Relaxed crystal structures

Ta3Ga (Pm-3n), no spin, relaxed in r2SCAN:
{"group": "Pm-3n", "cell": {"a": 5.161}, "sites": [["Ga", "2a", 0, 0, 0], ["Ta", "6c", 0.25, 0, 0.5]]}

Ti6IrIn (Pm-3), relaxed in r2SCAN:
{"group": "Pm-3", "cell": {"a": 5.105}, "sites": [["In", "1a", 0, 0, 0], ["Ir", "1b", 0.5, 0.5, 0.5], ["Ti", "6f", 0.263, 0, 0.5]]}

Ti3Mo2In (P4/mmm), relaxed in r2SCAN:
{"group": "P4/mmm", "cell": {"a": 3.257, "c": 9.581}, "sites": [["In", "1a", 0, 0, 0], ["Ti", "2h", 0.5, 0.5, 0.1962], ["Mo", "2g", 0, 0, 0.3345], ["Ti", "1d", 0.5, 0.5, 0.5]]}

Ti2Ta5In (P4/mmm), relaxed in PBEsol:
{"group": "P4/mmm", "cell": {"a": 3.295, "c": 13.05}, "sites": [["In", "1a", 0, 0, 0], ["Ti", "2h", 0.5, 0.5, 0.1344], ["Ta", "2g", 0, 0, 0.2507], ["Ta", "2h", 0.5, 0.5, 0.3733], ["Ta", "1b", 0, 0, 0.5]]}

Ta3In (P4/mmm), relaxed in PBEsol:
{"group": "P4/mmm", "cell": {"a": 3.409, "c": 6.317}, "sites": [["In", "1a", 0, 0, 0], ["Ta", "2h", 0.5, 0.5, 0.2689], ["Ta", "1b", 0, 0, 0.5]]}

Zr2Ta5In (P4/mmm), relaxed in PBEsol:
{"group": "P4/mmm", "cell": {"a": 3.326, "c": 13.885}, "sites": [["In", "1a", 0, 0, 0], ["Zr", "2h", 0.5, 0.5, 0.1424], ["Ta", "2g", 0, 0, 0.2706], ["Ta", "2h", 0.5, 0.5, 0.3816], ["Ta", "1b", 0, 0, 0.5]]}

Ti4TaMo2In (P4/mmm), no spin, relaxed in r2SCAN:
{"group": "P4/mmm", "cell": {"a": 3.222, "c": 13.148}, "sites": [["In", "1a", 0, 0, 0], ["Ti", "2h", 0.5, 0.5, 0.1437], ["Mo", "2g", 0, 0, 0.2494], ["Ti", "2h", 0.5, 0.5, 0.3637], ["Ta", "1b", 0, 0, 0.5]]}

Hf2Ta5In (P4/mmm), relaxed in r2SCAN:
{"group": "P4/mmm", "cell": {"a": 3.367, "c": 13.701}, "sites": [["In", "1a", 0, 0, 0], ["Hf", "2h", 0.5, 0.5, 0.1411], ["Ta", "2g", 0, 0, 0.2666], ["Ta", "2h", 0.5, 0.5, 0.3807], ["Ta", "1b", 0, 0, 0.5]]}

Zr2Ta5In (P4/mmm), relaxed in r2SCAN:
{"group": "P4/mmm", "cell": {"a": 3.369, "c": 13.896}, "sites": [["In", "1a", 0, 0, 0], ["Zr", "2h", 0.5, 0.5, 0.1427], ["Ta", "2g", 0, 0, 0.2711], ["Ta", "2h", 0.5, 0.5, 0.3823], ["Ta", "1b", 0, 0, 0.5]]}
